Relaxed structures from a DFT study of an O vacancy holding one H in amorphous In-Ga oxide (In:Ga = 1:5)

They can include metastable forms and reference structures, such as a clean host or a free molecule. Learned potentials proposed many of the starting structures, and made any amorphous part.

A periodic cell (Ga60HIn12O107, charge +1), relaxed in r2SCAN:
180
Lattice="12.9709 0 0 0 12.9709 0 0 0 12.9709" pbc="T T T"
O 8.396 0.295 0.042
O 5.826 1.779 0.101
Ga 0.117 3.242 0.072
O 7.491 8.247 0.121
O 5.827 10.977 0.071
Ga 6.53 12.845 0.187
O 6.171 5.26 0.33
O 12.842 6.228 0.271
Ga 4.75 6.438 0.343
O 2.45 7.6 0.346
Ga 11.881 7.804 0.294
O 12.821 9.401 0.327
O 9.202 10.696 0.264
Ga 4.004 1.288 0.417
Ga 9.091 1.979 0.548
O 10.247 5.389 0.643
O 0.099 11.909 0.611
O 1.619 4.146 0.692
Ga 1.208 0.376 0.824
O 2.938 12.866 0.79
O 7.979 3.372 0.999
In 5.933 3.427 1.528
O 12.018 3.609 1.505
Ga 5.016 10.985 1.722
Ga 11.872 5.494 1.84
O 3.814 2.472 1.902
Ga 0.076 10.483 1.939
O 5.525 12.777 1.86
O 4.975 7.369 1.969
O 0.762 1.71 2.078
O 11.323 7.468 2.055
Ga 9.626 10.698 2.053
O 9.943 1.836 2.196
Ga 2.082 3.107 2.233
In 8.928 4.799 2.164
In 7.027 8.274 2.243
In 2.82 8.191 2.331
O 3.505 10.187 2.462
Ga 11.821 2.147 2.618
H 5.187 4.893 2.638
O 8.327 6.704 2.712
O 11.347 10.668 2.71
O 0.936 9.02 2.826
O 8.95 9.187 2.809
O 6.305 10.18 2.81
O 0.38 5.98 2.977
O 8.753 12.058 3.006
O 1.012 11.71 3.097
O 6.319 2.368 3.272
O 11.534 0.415 3.375
O 10.647 5.239 3.418
Ga 9.856 7.622 3.47
Ga 12.803 7.677 3.523
In 4.932 0.911 3.561
Ga 4.907 6.222 3.639
O 3.09 6.62 3.646
Ga 9.681 0.583 3.667
Ga 2.586 11.079 3.822
O 1.939 3.824 3.929
Ga 7.3 11.263 3.917
O 7.842 4.5 4.009
Ga 0.124 12.93 4.169
O 12.045 2.833 4.345
Ga 1.611 5.661 4.444
O 6.275 7.419 4.427
O 11.347 8.295 4.449
O 3.569 12.512 4.356
O 1.291 1.212 4.707
Ga 7.314 2.921 4.687
O 6.384 12.666 4.727
O 8.791 1.756 4.802
In 11.241 10.296 4.787
Ga 11.269 4.395 4.899
Ga 7.607 6.124 4.856
O 3.918 2.084 5.058
O 0.834 7.247 5.128
Ga 0.776 2.933 5.228
O 5.076 5.173 5.204
O 9.148 7.11 5.224
O 7.808 10.257 5.361
O 2.177 10.33 5.475
O 12.393 11.872 5.544
Ga 3.893 3.794 5.611
Ga 2.868 0.669 5.733
O 12.963 4.787 5.662
O 9.654 12.482 5.7
O 2.581 5.125 6.116
O 6.748 2.239 6.34
In 6.652 8.815 6.315
Ga 8.187 0.878 6.354
Ga 5.758 12.162 6.408
O 10.334 4.278 6.525
Ga 1.408 8.312 6.456
O 5.197 10.391 6.482
O 7.775 5.523 6.635
O 3.25 8.196 6.619
O 10.286 9.897 6.559
O 12.912 9.458 6.663
Ga 3.482 10.018 6.84
O 1.553 2.635 6.933
Ga 9.56 6.131 6.862
In 4.188 6.349 6.931
Ga 8.757 10.986 6.894
Ga 0.832 11.156 6.881
Ga 11.11 12.69 6.895
O 1.722 12.773 6.87
O 4.312 0.112 7.031
O 11.313 6.834 7.032
O 11.693 1.497 7.065
Ga 12.861 5.854 7.182
O 7.377 12.436 7.296
Ga 11.37 8.641 7.358
O 4.389 3.752 7.451
Ga 10.473 2.763 7.608
O 5.856 7.399 7.576
O 9.026 1.572 7.872
Ga 5.91 2.835 7.911
O 0.916 7.235 7.95
O 7.804 9.744 7.954
In 0.606 1.072 8.092
O 2.147 10.33 8.082
O 12.522 12.027 8.074
In 2.317 4.093 8.234
O 9.897 11.946 8.275
O 0.144 4.695 8.591
In 7.154 6.105 8.58
O 9.136 6.781 8.627
Ga 3.95 0.258 8.85
O 7.129 3.959 8.792
O 3.303 5.896 8.812
O 5.255 1.576 9.159
O 11.143 8.887 9.181
Ga 8.864 0.276 9.352
O 2.318 0.882 9.392
O 10.326 3.191 9.427
Ga 2.023 7.03 9.443
In 11.491 10.972 9.496
Ga 7.686 10.132 9.7
O 3.999 11.57 9.661
Ga 8.489 3.24 9.815
O 12.889 1.78 9.923
Ga 2.39 10.514 9.964
Ga 10.103 7.562 10.088
O 2.58 8.573 10.216
O 7.777 1.622 10.327
O 2.239 3.637 10.277
Ga 12.65 5.223 10.294
O 8.302 11.719 10.421
O 6.077 9.756 10.534
O 0.613 10.858 10.498
O 10.289 0.455 10.61
O 10.951 5.922 10.599
O 6.617 6.503 10.594
Ga 11.259 2.069 10.724
O 8.536 8.73 10.663
Ga 1.677 1.881 10.809
Ga 5.968 1.71 10.91
O 1.123 6.235 10.89
O 5.552 3.627 11.055
O 8.52 4.482 11.209
Ga 4.972 11.144 11.293
Ga 3.723 3.847 11.373
Ga 6.532 8.176 11.45
O 5.684 12.902 11.442
O 12.234 3.902 11.529
O 11.042 11.074 11.49
Ga 6.784 4.947 11.593
O 3.375 2.071 11.848
O 3.266 10.44 11.816
Ga 3.21 8.628 11.947
Ga 9.487 12.12 11.868
Ga 10.307 4.635 11.96
O 10.549 8.085 12.052
Ga 12.771 10.828 12.119
O 10.253 2.653 12.244
O 4.866 7.891 12.203
O 0.684 1.581 12.409
O 3.5 5.377 12.395
Ga 9.05 9.009 12.483
Ga 1.651 5.927 12.745

A periodic cell (Ga60HIn12O107, charge +1), relaxed in HSE06:
180
Lattice="12.9709 0 0 0 12.9709 0 0 0 12.9709" pbc="T T T"
O 8.386 0.303 0.041
O 5.815 1.785 0.121
Ga 0.111 3.245 0.068
O 7.487 8.26 0.116
O 5.813 11.007 0.08
Ga 6.514 12.867 0.199
O 6.159 5.232 0.313
O 12.842 6.243 0.275
Ga 4.753 6.422 0.343
O 2.461 7.6 0.343
Ga 11.867 7.805 0.298
O 12.78 9.413 0.338
O 9.222 10.697 0.26
Ga 3.991 1.325 0.415
Ga 9.097 1.982 0.543
O 10.247 5.379 0.643
O 0.126 11.905 0.618
O 1.604 4.158 0.688
Ga 1.211 0.389 0.814
O 2.942 12.895 0.789
O 7.991 3.358 1.052
In 5.941 3.42 1.538
O 12.02 3.604 1.504
Ga 5.03 10.99 1.738
Ga 11.874 5.489 1.839
O 3.807 2.508 1.887
Ga 0.068 10.487 1.948
O 5.542 12.775 1.889
O 4.986 7.365 1.957
O 0.766 1.719 2.068
O 11.317 7.457 2.056
Ga 9.627 10.693 2.051
O 9.979 1.791 2.163
Ga 2.078 3.124 2.225
In 8.933 4.812 2.169
In 7.034 8.266 2.236
In 2.829 8.196 2.32
O 3.522 10.184 2.482
Ga 11.839 2.145 2.625
H 5.213 4.904 2.636
O 8.328 6.705 2.708
O 11.341 10.682 2.721
O 0.944 9.014 2.798
O 8.954 9.178 2.791
O 6.322 10.168 2.804
O 0.374 5.983 2.98
O 8.76 12.039 3.022
O 1 11.695 3.126
O 6.286 2.384 3.295
O 11.54 0.428 3.411
O 10.652 5.214 3.406
Ga 9.866 7.627 3.46
Ga 12.813 7.683 3.513
Ga 9.683 0.581 3.633
In 4.941 0.901 3.58
Ga 4.915 6.232 3.64
O 3.098 6.625 3.623
Ga 2.585 11.077 3.827
O 1.93 3.831 3.921
Ga 7.301 11.248 3.927
O 7.854 4.495 4.016
Ga 0.122 12.922 4.197
O 12.057 2.843 4.347
O 3.558 12.519 4.348
Ga 1.618 5.67 4.436
O 6.288 7.41 4.427
O 11.362 8.319 4.427
O 1.284 1.214 4.711
Ga 7.325 2.914 4.682
O 6.37 12.639 4.733
O 8.777 1.719 4.779
Ga 7.627 6.126 4.848
In 11.239 10.302 4.793
Ga 11.278 4.399 4.897
O 3.908 2.083 5.062
O 0.855 7.264 5.106
Ga 0.784 2.942 5.223
O 5.056 5.186 5.208
O 9.188 7.076 5.199
O 7.796 10.239 5.371
O 2.18 10.336 5.482
Ga 3.895 3.795 5.611
O 12.384 11.86 5.562
Ga 2.862 0.663 5.727
O 12.961 4.805 5.66
O 9.646 12.462 5.735
O 2.581 5.121 6.107
Ga 8.195 0.861 6.349
O 6.767 2.24 6.339
In 6.636 8.826 6.339
Ga 5.756 12.153 6.419
O 10.345 4.274 6.524
Ga 1.404 8.305 6.456
O 5.189 10.385 6.498
O 7.791 5.546 6.632
O 3.241 8.196 6.627
O 10.288 9.885 6.554
O 12.925 9.457 6.691
Ga 3.474 10.015 6.841
O 1.526 2.651 6.939
Ga 9.573 6.131 6.858
In 4.176 6.351 6.923
Ga 8.761 10.98 6.895
Ga 0.835 11.157 6.9
Ga 11.106 12.678 6.916
O 1.703 12.784 6.864
O 4.298 0.089 7.03
O 11.318 6.84 7.04
O 11.686 1.482 7.082
Ga 12.854 5.847 7.19
O 7.374 12.43 7.291
O 4.385 3.743 7.444
Ga 11.375 8.644 7.365
Ga 10.47 2.756 7.603
O 5.858 7.38 7.56
O 9.035 1.556 7.862
Ga 5.911 2.837 7.901
O 0.916 7.224 7.943
O 7.797 9.751 7.96
In 0.6 1.079 8.092
O 2.162 10.349 8.092
O 12.524 12.02 8.089
In 2.318 4.094 8.224
O 9.906 11.93 8.295
O 0.145 4.707 8.602
In 7.165 6.109 8.568
O 9.14 6.783 8.625
Ga 3.937 0.258 8.845
O 7.128 3.967 8.782
O 3.29 5.895 8.79
O 5.248 1.572 9.139
O 11.144 8.89 9.185
Ga 8.871 0.274 9.35
O 2.31 0.89 9.384
O 10.312 3.186 9.417
Ga 2.017 7.022 9.438
In 11.505 10.96 9.505
Ga 7.685 10.138 9.706
O 3.988 11.587 9.684
Ga 8.481 3.241 9.812
O 12.882 1.779 9.922
Ga 2.392 10.506 9.977
Ga 10.101 7.564 10.088
O 2.578 8.561 10.213
O 7.766 1.624 10.301
O 2.25 3.634 10.255
Ga 12.643 5.226 10.301
O 8.301 11.724 10.42
O 6.083 9.764 10.549
O 0.617 10.839 10.515
O 10.268 0.475 10.62
O 10.943 5.923 10.604
O 6.634 6.502 10.581
Ga 11.25 2.076 10.715
O 8.536 8.736 10.661
Ga 1.672 1.89 10.798
Ga 5.964 1.705 10.883
O 1.121 6.231 10.889
O 5.545 3.616 11.043
O 8.507 4.466 11.215
Ga 4.971 11.155 11.302
Ga 3.719 3.851 11.365
Ga 6.534 8.172 11.445
O 12.229 3.904 11.528
O 11.053 11.113 11.484
O 5.677 12.92 11.452
Ga 6.771 4.942 11.575
O 3.363 2.084 11.842
O 3.278 10.417 11.811
Ga 3.224 8.609 11.934
Ga 9.478 12.131 11.865
Ga 10.298 4.635 11.959
O 10.538 8.086 12.055
Ga 12.766 10.833 12.13
O 10.248 2.663 12.236
O 4.87 7.858 12.184
O 0.687 1.591 12.403
O 3.495 5.371 12.397
Ga 9.044 9.016 12.479
Ga 1.648 5.932 12.745

A periodic cell (Ga60HIn12O107, net moment 1 μB), relaxed in r2SCAN:
180
Lattice="12.9709 0 0 0 12.9709 0 0 0 12.9709" pbc="T T T"
O 8.374 0.279 0.03
O 5.825 1.745 0.091
Ga 0.138 3.248 0.093
O 7.488 8.239 0.117
O 5.791 10.971 0.075
Ga 6.495 12.835 0.191
O 6.136 5.261 0.327
O 12.823 6.2 0.275
O 2.439 7.614 0.325
Ga 11.821 7.735 0.294
O 12.767 9.314 0.287
O 9.202 10.697 0.26
Ga 3.959 1.419 0.426
Ga 4.695 6.422 0.351
Ga 9.061 1.957 0.534
O 1.641 4.221 0.549
O 0.257 11.764 0.529
O 10.266 5.332 0.662
O 2.964 0.029 0.947
Ga 1.186 0.336 0.868
O 7.989 3.39 0.974
In 5.979 3.435 1.532
O 12.097 3.55 1.558
Ga 5.012 10.97 1.737
O 3.933 2.706 1.811
Ga 11.899 5.431 1.863
Ga 0.096 10.404 1.882
O 5.601 12.734 1.922
O 4.957 7.371 1.977
Ga 2.654 4.046 2.15
O 11.307 7.41 2.071
Ga 9.625 10.7 2.059
O 0.35 1.183 2.237
O 9.866 1.805 2.201
In 8.947 4.773 2.195
In 7.014 8.244 2.225
In 2.842 8.152 2.332
O 3.491 10.173 2.449
Ga 11.711 2.056 2.628
O 8.32 6.681 2.742
O 11.363 10.66 2.653
H 5.506 4.988 2.761
O 0.939 8.942 2.768
O 8.939 9.165 2.756
O 6.272 10.127 2.831
O 0.418 5.946 2.99
O 8.693 12.024 3.003
O 0.977 11.571 3.128
O 6.329 2.363 3.288
O 10.669 5.186 3.422
Ga 12.803 7.642 3.509
Ga 9.863 7.651 3.464
O 11.338 0.396 3.623
In 4.971 0.877 3.595
Ga 9.547 0.559 3.721
Ga 4.934 6.224 3.687
O 3.122 6.668 3.753
Ga 2.586 11.055 3.824
Ga 0.139 0.057 3.912
Ga 7.263 11.224 3.923
O 2.079 3.889 3.972
O 7.889 4.48 4.051
O 12.091 2.832 4.319
O 11.367 8.33 4.42
O 3.583 12.478 4.359
Ga 1.611 5.688 4.532
O 6.291 7.419 4.465
O 1.315 1.167 4.739
Ga 7.272 2.937 4.731
O 8.74 1.774 4.846
Ga 7.651 6.137 4.828
In 11.411 10.331 4.763
O 6.398 12.643 4.769
Ga 11.295 4.36 4.911
O 3.942 2.061 5.067
Ga 0.825 2.9 5.146
O 0.815 7.276 5.143
O 9.189 7.114 5.213
O 5.039 5.155 5.254
O 7.791 10.24 5.369
O 2.196 10.308 5.482
O 12.468 11.944 5.509
Ga 3.82 3.786 5.597
Ga 2.877 0.645 5.728
O 0.005 4.805 5.651
O 9.58 12.501 5.75
O 2.55 5.16 6.197
In 6.657 8.797 6.335
Ga 8.162 0.886 6.401
O 6.712 2.235 6.372
O 10.348 4.28 6.536
Ga 1.417 8.345 6.464
O 10.32 9.942 6.494
O 5.208 10.378 6.525
Ga 5.774 12.145 6.454
O 7.786 5.553 6.625
O 3.258 8.183 6.646
O 12.906 9.484 6.632
Ga 0.84 11.197 6.84
Ga 11.135 12.698 6.824
O 1.532 2.644 6.907
Ga 9.575 6.131 6.858
Ga 3.491 10.005 6.859
Ga 8.779 10.992 6.873
O 1.802 12.768 6.947
O 4.342 0.124 7.036
In 4.193 6.333 6.968
O 11.313 6.856 7.026
O 11.681 1.506 7.085
Ga 12.861 5.873 7.171
Ga 11.355 8.669 7.328
O 7.372 12.437 7.362
O 4.336 3.727 7.453
Ga 10.47 2.768 7.626
O 5.855 7.398 7.613
O 9.002 1.606 7.905
Ga 5.858 2.83 7.926
O 0.911 7.252 7.946
O 7.843 9.731 7.944
O 12.526 12.044 8.047
In 0.603 1.082 8.085
O 2.123 10.295 8.064
In 2.28 4.096 8.223
O 9.91 11.958 8.267
O 0.107 4.698 8.576
In 7.162 6.094 8.583
O 9.14 6.769 8.628
Ga 3.919 0.254 8.839
O 7.107 3.955 8.782
O 3.299 5.881 8.85
O 5.219 1.576 9.178
O 11.114 8.897 9.156
Ga 8.849 0.26 9.344
O 2.3 0.882 9.411
O 10.317 3.196 9.447
Ga 2.02 7.038 9.431
In 11.479 10.992 9.464
O 3.981 11.556 9.634
Ga 7.68 10.125 9.686
Ga 8.464 3.22 9.804
Ga 2.378 10.496 9.937
O 12.879 1.738 9.96
Ga 10.095 7.561 10.082
O 2.613 8.568 10.206
O 7.755 1.609 10.33
O 2.188 3.642 10.264
Ga 12.618 5.203 10.284
O 0.591 10.792 10.445
O 8.3 11.703 10.413
O 6.067 9.75 10.523
O 10.269 0.451 10.615
O 10.928 5.908 10.606
O 6.612 6.5 10.595
Ga 11.243 2.06 10.733
O 8.52 8.729 10.657
Ga 1.664 1.882 10.826
Ga 5.945 1.695 10.923
O 1.056 6.28 10.85
O 5.546 3.625 11.048
O 8.502 4.464 11.206
Ga 3.71 3.881 11.304
Ga 4.958 11.141 11.277
Ga 6.521 8.171 11.45
O 5.693 12.872 11.418
O 12.228 3.883 11.537
O 11.038 11.06 11.467
Ga 6.768 4.945 11.597
O 3.394 2.092 11.797
O 3.246 10.457 11.804
Ga 3.225 8.643 11.944
Ga 9.479 12.109 11.861
Ga 10.29 4.613 11.961
O 10.502 8.047 12.048
Ga 12.764 10.729 12.07
O 3.495 5.456 12.239
O 4.873 7.912 12.243
O 10.246 2.636 12.258
O 0.746 1.598 12.484
Ga 9.034 9.018 12.476
Ga 1.626 5.979 12.661

A periodic cell (Ga60HIn12O107, net moment 1 μB), relaxed in HSE06:
180
Lattice="12.9709 0 0 0 12.9709 0 0 0 12.9709" pbc="T T T"
O 8.361 0.283 0.024
O 5.814 1.748 0.103
Ga 0.133 3.254 0.086
O 7.482 8.255 0.111
O 5.772 11 0.086
Ga 6.478 12.853 0.201
O 6.135 5.238 0.313
O 12.818 6.212 0.277
O 2.443 7.619 0.319
Ga 11.801 7.73 0.298
O 12.708 9.327 0.299
O 9.222 10.697 0.253
Ga 3.945 1.466 0.426
Ga 4.7 6.403 0.355
Ga 9.072 1.952 0.529
O 1.622 4.241 0.545
O 0.305 11.743 0.528
O 10.266 5.319 0.66
Ga 1.186 0.342 0.861
O 2.964 0.081 0.966
O 8.006 3.363 1.039
In 5.986 3.43 1.536
O 12.101 3.537 1.555
O 3.931 2.796 1.753
Ga 5.026 10.973 1.758
Ga 11.902 5.42 1.862
Ga 0.09 10.406 1.888
O 5.613 12.732 1.95
O 4.97 7.373 1.965
Ga 2.656 4.11 2.135
O 11.299 7.395 2.073
Ga 9.632 10.693 2.052
O 0.308 1.129 2.233
O 9.91 1.721 2.161
In 8.947 4.794 2.196
In 7.021 8.238 2.214
In 2.855 8.155 2.32
O 3.51 10.168 2.473
Ga 11.721 2.057 2.645
O 8.319 6.687 2.736
O 0.947 8.932 2.729
O 8.948 9.157 2.738
O 11.361 10.697 2.666
H 5.533 5.009 2.757
O 6.293 10.115 2.825
O 0.413 5.944 2.993
O 8.702 11.999 3.018
O 0.966 11.549 3.159
O 6.275 2.382 3.309
O 10.672 5.155 3.406
Ga 12.816 7.647 3.493
Ga 9.875 7.655 3.454
In 4.995 0.845 3.636
O 11.339 0.45 3.733
Ga 9.55 0.548 3.693
Ga 4.942 6.235 3.692
O 3.134 6.687 3.745
Ga 2.584 11.046 3.835
Ga 0.136 0.048 3.923
Ga 7.274 11.198 3.936
O 2.096 3.907 3.966
O 7.89 4.477 4.051
O 12.129 2.868 4.309
O 11.384 8.355 4.39
O 3.577 12.472 4.361
Ga 1.618 5.702 4.532
O 6.306 7.411 4.476
O 1.32 1.167 4.725
Ga 7.271 2.933 4.723
O 8.704 1.733 4.813
Ga 7.669 6.136 4.824
In 11.41 10.336 4.77
O 6.393 12.604 4.785
Ga 11.317 4.378 4.909
O 3.935 2.053 5.074
Ga 0.851 2.904 5.129
O 0.84 7.304 5.114
O 9.233 7.074 5.185
O 5.023 5.164 5.256
O 7.787 10.215 5.384
O 2.2 10.304 5.495
O 12.464 11.926 5.528
Ga 3.823 3.786 5.591
Ga 2.87 0.636 5.721
O 0.011 4.843 5.652
O 9.571 12.483 5.777
O 2.553 5.159 6.193
Ga 8.163 0.87 6.392
O 6.723 2.237 6.37
In 6.641 8.799 6.355
O 10.366 4.279 6.531
Ga 1.416 8.345 6.458
O 10.322 9.927 6.491
O 5.204 10.365 6.546
Ga 5.774 12.127 6.476
O 7.808 5.574 6.624
O 3.251 8.183 6.664
O 12.916 9.483 6.659
Ga 11.133 12.691 6.832
O 1.506 2.66 6.905
Ga 9.591 6.131 6.854
Ga 3.485 10.002 6.868
Ga 8.785 10.981 6.88
Ga 0.839 11.199 6.86
O 1.779 12.783 6.938
O 4.327 0.091 7.04
In 4.182 6.334 6.963
O 11.318 6.866 7.037
O 11.674 1.495 7.099
Ga 12.855 5.873 7.184
Ga 11.364 8.676 7.34
O 4.331 3.719 7.445
O 7.37 12.433 7.365
Ga 10.465 2.763 7.617
O 5.858 7.373 7.599
O 9.006 1.593 7.888
Ga 5.857 2.831 7.918
O 0.914 7.249 7.937
O 7.831 9.736 7.952
In 0.594 1.091 8.082
O 2.135 10.319 8.076
O 12.525 12.044 8.061
In 2.28 4.097 8.21
O 9.917 11.945 8.279
O 0.11 4.711 8.588
In 7.175 6.095 8.572
O 9.146 6.77 8.627
Ga 3.905 0.254 8.838
O 7.105 3.963 8.772
O 3.286 5.88 8.832
O 5.208 1.574 9.163
O 11.113 8.904 9.164
Ga 8.851 0.258 9.332
O 2.288 0.891 9.399
O 10.301 3.19 9.434
Ga 2.014 7.033 9.425
In 11.489 10.989 9.47
Ga 7.675 10.13 9.692
O 3.967 11.572 9.66
Ga 8.454 3.22 9.801
Ga 2.378 10.489 9.95
O 12.871 1.738 9.96
Ga 10.092 7.563 10.083
O 2.196 3.637 10.242
O 2.612 8.556 10.203
O 7.74 1.609 10.301
Ga 12.613 5.207 10.292
O 8.299 11.707 10.407
O 6.07 9.757 10.54
O 0.591 10.77 10.459
O 10.245 0.469 10.616
O 10.921 5.907 10.61
O 6.63 6.5 10.583
Ga 11.231 2.064 10.721
O 8.518 8.735 10.655
Ga 1.659 1.889 10.815
O 1.055 6.277 10.85
Ga 5.937 1.689 10.903
O 5.538 3.618 11.036
O 8.487 4.446 11.214
Ga 3.704 3.883 11.295
Ga 4.954 11.151 11.286
Ga 6.52 8.166 11.445
O 5.689 12.882 11.423
O 12.222 3.885 11.534
O 11.049 11.104 11.462
Ga 6.754 4.941 11.578
O 3.386 2.099 11.784
O 3.257 10.433 11.801
Ga 3.239 8.623 11.931
Ga 9.467 12.12 11.853
Ga 10.281 4.611 11.959
O 10.486 8.042 12.05
Ga 12.758 10.73 12.078
O 10.239 2.643 12.246
O 3.491 5.447 12.243
O 4.876 7.878 12.225
O 0.752 1.608 12.483
Ga 9.027 9.025 12.469
Ga 1.622 5.989 12.662

A periodic cell (Ga60HIn12O107, charge -1), relaxed in r2SCAN:
180
Lattice="12.9709 0 0 0 12.9709 0 0 0 12.9709" pbc="T T T"
O 8.359 0.278 0.029
O 5.827 1.755 0.079
Ga 0.174 3.265 0.059
O 7.5 8.24 0.129
O 5.785 10.983 0.096
Ga 6.47 12.854 0.195
O 6.075 5.244 0.336
O 12.801 6.186 0.261
O 2.34 7.642 0.313
Ga 11.806 7.718 0.307
O 12.705 9.32 0.32
O 9.201 10.693 0.252
Ga 3.943 1.52 0.416
O 1.668 4.25 0.446
Ga 9.051 1.955 0.52
Ga 4.497 6.248 0.525
O 0.349 11.726 0.524
O 10.264 5.325 0.662
Ga 1.211 0.34 0.852
O 2.996 0.102 0.959
O 8.004 3.387 1.003
O 12.121 3.536 1.523
In 5.999 3.458 1.56
O 3.959 2.817 1.76
Ga 5.024 10.974 1.766
Ga 2.91 4.413 1.94
Ga 11.928 5.41 1.861
Ga 0.106 10.403 1.899
Ga 9.628 10.694 2.047
O 5.633 12.732 1.951
O 4.988 7.419 2.061
O 11.307 7.389 2.088
O 0.289 1.1 2.207
O 9.89 1.761 2.165
In 8.96 4.78 2.208
In 7.008 8.242 2.225
In 2.857 8.139 2.317
O 3.49 10.18 2.447
Ga 11.722 2.055 2.609
O 11.363 10.706 2.654
H 5.687 5.055 2.849
O 8.318 6.68 2.761
O 0.951 8.94 2.772
O 8.946 9.163 2.754
O 6.285 10.131 2.855
O 0.453 5.959 2.979
O 8.701 12.013 3.009
O 0.973 11.553 3.168
O 6.336 2.363 3.303
O 10.7 5.151 3.406
Ga 12.811 7.646 3.509
Ga 9.873 7.654 3.465
In 4.989 0.864 3.613
O 11.332 0.45 3.716
Ga 9.544 0.563 3.693
Ga 4.957 6.277 3.712
Ga 2.591 11.035 3.842
Ga 0.135 0.057 3.917
O 3.154 6.787 3.864
Ga 7.279 11.217 3.949
O 2.237 3.965 3.982
O 7.955 4.463 4.091
O 12.166 2.861 4.263
O 11.376 8.362 4.406
O 3.607 12.448 4.373
Ga 1.654 5.723 4.522
O 6.333 7.438 4.536
O 1.362 1.18 4.661
Ga 7.281 2.934 4.745
O 8.736 1.749 4.84
Ga 7.678 6.133 4.834
In 11.378 10.354 4.769
O 6.423 12.641 4.803
Ga 11.323 4.343 4.908
O 3.978 2.041 5.081
Ga 0.91 2.932 5.051
O 9.239 7.08 5.203
O 0.789 7.274 5.161
O 5.023 5.168 5.257
O 7.799 10.228 5.394
Ga 3.767 3.809 5.503
O 2.205 10.282 5.501
O 12.461 11.941 5.522
O 0.024 4.808 5.624
Ga 2.882 0.645 5.712
O 9.567 12.465 5.774
O 2.525 5.207 6.231
In 6.649 8.779 6.348
Ga 8.155 0.857 6.394
O 6.72 2.223 6.378
O 10.353 4.264 6.519
Ga 1.435 8.349 6.456
O 10.319 9.918 6.513
O 5.213 10.366 6.535
Ga 5.776 12.131 6.478
O 7.799 5.57 6.638
O 3.266 8.184 6.71
O 12.919 9.483 6.65
O 1.54 2.634 6.848
Ga 11.124 12.692 6.837
Ga 9.594 6.119 6.861
Ga 3.497 10.007 6.889
Ga 8.779 10.969 6.907
Ga 0.834 11.194 6.853
O 1.766 12.781 6.898
O 4.318 0.077 7.048
In 4.201 6.313 6.985
O 11.328 6.848 7.031
O 11.664 1.501 7.08
Ga 12.895 5.884 7.133
Ga 11.377 8.658 7.338
O 4.313 3.722 7.398
O 7.365 12.431 7.398
Ga 10.45 2.76 7.622
O 5.85 7.39 7.647
O 8.998 1.581 7.894
Ga 5.827 2.836 7.905
O 0.92 7.257 7.941
O 7.816 9.722 7.969
In 0.594 1.098 8.053
O 2.13 10.331 8.085
O 12.524 12.044 8.059
In 2.266 4.092 8.17
O 9.906 11.939 8.288
O 0.077 4.685 8.533
In 7.171 6.099 8.601
O 9.15 6.77 8.625
O 7.087 3.957 8.765
Ga 3.912 0.232 8.851
O 3.299 5.848 8.865
O 5.186 1.58 9.167
O 11.139 8.886 9.166
Ga 8.814 0.246 9.338
O 2.272 0.824 9.402
O 10.282 3.199 9.439
Ga 2.026 7.022 9.425
In 11.487 10.98 9.474
Ga 7.655 10.084 9.721
O 3.995 11.534 9.653
Ga 8.427 3.222 9.814
O 12.854 1.712 9.939
Ga 2.389 10.464 9.961
Ga 10.095 7.563 10.085
O 2.14 3.602 10.193
Ga 12.58 5.18 10.239
O 2.656 8.539 10.203
O 7.718 1.604 10.316
O 8.275 11.685 10.419
O 0.594 10.743 10.458
O 10.23 0.461 10.614
O 10.896 5.888 10.601
O 6.598 6.514 10.611
O 8.565 8.732 10.646
O 6.054 9.699 10.591
Ga 11.224 2.066 10.719
Ga 1.649 1.86 10.797
O 0.979 6.302 10.8
Ga 5.905 1.701 10.921
O 5.512 3.633 11.015
Ga 3.664 3.915 11.216
O 8.45 4.464 11.218
Ga 4.953 11.131 11.304
O 5.68 12.867 11.414
O 12.216 3.86 11.506
O 11.053 11.095 11.478
Ga 6.703 4.955 11.609
Ga 6.425 8.12 11.553
O 3.392 2.113 11.749
O 3.254 10.416 11.816
Ga 9.462 12.111 11.854
Ga 10.258 4.613 11.959
O 3.442 5.541 12.018
Ga 3.247 8.592 11.958
O 10.501 8.032 12.056
Ga 12.768 10.712 12.084
O 10.214 2.646 12.236
O 4.833 7.824 12.41
O 0.751 1.59 12.466
Ga 9.031 9.015 12.458
Ga 1.598 5.994 12.587
